Relaxed structures from a DFT study of these cases:
- an antiparallel bilayer of HfSe2 in AbC AcB stacking; sites lettered from the bottom, anions in capitals
- an antiparallel bilayer of HfSe2 midway between AbC AcB and AbC BaC stacking; sites lettered from the bottom, anions in capitals

They can include metastable forms, forms that only their symmetry keeps from distorting, and reference structures, such as a clean host or a free molecule. Many lattices were held, and may come from another functional.

A free-standing sheet (2 Hf and 4 Se atoms), relaxed in r2SCAN+rVV10:
6
Lattice="3.2462 -1.8742 0 3.2462 1.8742 0 0 0 24" pbc="T T F"
Se 0 0 7.282
Hf 2.164 0 8.841
Se 4.328 0 10.4
Se 0 0 13.599
Hf 4.328 0 15.159
Se 2.164 0 16.718

A free-standing sheet (2 Hf and 4 Se atoms), relaxed in r2SCAN+rVV10 with the layers' lateral shift held:
6
Lattice="3.2462 -1.8742 0 3.2462 1.8742 0 0 0 24" pbc="T T F"
Se 0 0 7.239
Hf 2.164 0 8.798
Se 4.328 0 10.357
Se 1.082 0 13.643
Hf 5.411 0 15.202
Se 3.246 0 16.761

A free-standing sheet (2 Hf and 4 Se atoms), relaxed in rev-vdW-DF2:
6
Lattice="3.2338 -1.867 0 3.2338 1.867 0 0 0 24" pbc="T T F"
Se 0 0 7.279
Hf 2.156 0 8.862
Se 4.312 0 10.446
Se 0 0 13.554
Hf 4.312 0 15.139
Se 2.156 0 16.72

A free-standing sheet (2 Hf and 4 Se atoms), relaxed in rev-vdW-DF2 with the layers' lateral shift held:
6
Lattice="3.2338 -1.867 0 3.2338 1.867 0 0 0 24" pbc="T T F"
Se 0 0 7.232
Hf 2.156 0 8.815
Se 4.312 0 10.399
Se 1.078 0 13.601
Hf 5.39 0 15.185
Se 3.234 0 16.768

A free-standing sheet (1 Hf and 2 Se atoms), relaxed in LDA with the lattice free:
3
Lattice="3.182 -1.8371 0 3.182 1.8371 0 0 0 18" pbc="T T F"
Se 0 0 7.434
Hf 2.121 0 9
Se 4.243 0 10.566

A free-standing sheet (2 Hf and 4 Se atoms), relaxed in LDA:
6
Lattice="3.182 -1.8371 0 3.182 1.8371 0 0 0 24" pbc="T T F"
Se 0 0 7.375
Hf 2.121 0 8.942
Se 4.243 0 10.512
Se 0 0 13.488
Hf 4.243 0 15.059
Se 2.121 0 16.624

A free-standing sheet (2 Hf and 4 Se atoms), relaxed in LDA with the layers' lateral shift held:
6
Lattice="3.182 -1.8371 0 3.182 1.8371 0 0 0 24" pbc="T T F"
Se 0 0 7.331
Hf 2.122 0 8.898
Se 4.242 0 10.467
Se 1.06 0 13.533
Hf 5.304 0 15.102
Se 3.182 0 16.669
